Relaxed crystal structures

Nd2Co13Ru4 (R3m), relaxed in r2SCAN:
{"group": "R3m", "cell": {"a": 8.527, "c": 12.646}, "sites": [["Nd", "3a", 0, 0, 0], ["Nd", "3a", 0, 0, 0.3169], ["Ru", "3a", 0, 0, 0.5629], ["Ru", "9b", 0.1691, 0.8309, 0.4936], ["Co", "3a", 0, 0, 0.754], ["Co", "9b", 0.1697, 0.8303, 0.8323], ["Co", "9b", 0.1638, 0.8362, 0.1514], ["Co", "18c", 0.0472, 0.3806, 0.327]]}

Nd2Fe4Rh13 (R3m), relaxed in r2SCAN:
{"group": "R3m", "cell": {"a": 8.864, "c": 12.978}, "sites": [["Nd", "3a", 0, 0, 0], ["Nd", "3a", 0, 0, 0.3081], ["Fe", "3a", 0, 0, 0.5606], ["Fe", "9b", 0.1715, 0.8285, 0.4861], ["Rh", "3a", 0, 0, 0.7517], ["Rh", "9b", 0.166, 0.834, 0.8344], ["Rh", "9b", 0.1783, 0.8217, 0.1378], ["Rh", "18c", 0.0403, 0.3739, 0.3194]]}

Nd2Fe4Ir13 (R3m), relaxed in r2SCAN:
{"group": "R3m", "cell": {"a": 8.955, "c": 12.89}, "sites": [["Nd", "3a", 0, 0, 0], ["Nd", "3a", 0, 0, 0.3065], ["Fe", "3a", 0, 0, 0.5548], ["Fe", "9b", 0.1701, 0.8299, 0.488], ["Ir", "3a", 0, 0, 0.7508], ["Ir", "9b", 0.1644, 0.8356, 0.8389], ["Ir", "9b", 0.1731, 0.8269, 0.1362], ["Ir", "18c", 0.0438, 0.3764, 0.321]]}

Pr2Mn4Co13 (R3m), no spin, relaxed in r2SCAN:
{"group": "R3m", "cell": {"a": 8.25, "c": 11.871}, "sites": [["Pr", "3a", 0, 0, 0], ["Pr", "3a", 0, 0, 0.2959], ["Mn", "3a", 0, 0, 0.5549], ["Mn", "9b", 0.1644, 0.8356, 0.4825], ["Co", "3a", 0, 0, 0.7413], ["Co", "9b", 0.1765, 0.8235, 0.1369], ["Co", "9b", 0.1566, 0.8434, 0.8297], ["Co", "18c", 0.0487, 0.382, 0.3163]]}

Pr2Mn4Co13 (P1), no spin, relaxed in r2SCAN:
{"group": "P1", "cell": {"a": 6.207, "b": 6.184, "c": 6.175, "alpha": 83.73, "beta": 83.74, "gamma": 83.5}, "sites": [["Pr", "1a", 0, 0, 0], ["Pr", "1a", 0.2935, 0.2942, 0.3088], ["Mn", "1a", 0.5559, 0.5575, 0.5574], ["Mn", "1a", 0.1532, 0.6488, 0.6501], ["Mn", "1a", 0.6472, 0.6479, 0.1557], ["Mn", "1a", 0.649, 0.3709, 0.937], ["Co", "1a", 0.6454, 0.1546, 0.6517], ["Co", "1a", 0.7431, 0.7444, 0.7446], ["Co", "1a", 0.3107, 0.7847, 0.3141], ["Co", "1a", 0.7839, 0.3142, 0.3141], ["Co", "1a", 0.3112, 0.314, 0.7921], ["Co", "1a", 0.992, 0.5181, 0.9962], ["Co", "1a", 0.5112, 0.9923, 0.9914], ["Co", "1a", 0.9846, 0.9907, 0.5148], ["Co", "1a", 0.3696, 0.644, 0.9378], ["Co", "1a", 0.3634, 0.9334, 0.6542], ["Co", "1a", 0.6484, 0.9337, 0.3673], ["Co", "1a", 0.9247, 0.3737, 0.6622], ["Co", "1a", 0.9345, 0.6525, 0.3685]]}

Nd2Mn4Ir13 (R3m), relaxed in r2SCAN:
{"group": "R3m", "cell": {"a": 9.01, "c": 12.912}, "sites": [["Nd", "3a", 0, 0, 0], ["Nd", "3a", 0, 0, 0.306], ["Mn", "3a", 0, 0, 0.5546], ["Mn", "9b", 0.1682, 0.8318, 0.4892], ["Ir", "3a", 0, 0, 0.7531], ["Ir", "9b", 0.1632, 0.8368, 0.8402], ["Ir", "9b", 0.1686, 0.8314, 0.1372], ["Ir", "18c", 0.0441, 0.3765, 0.3223]]}
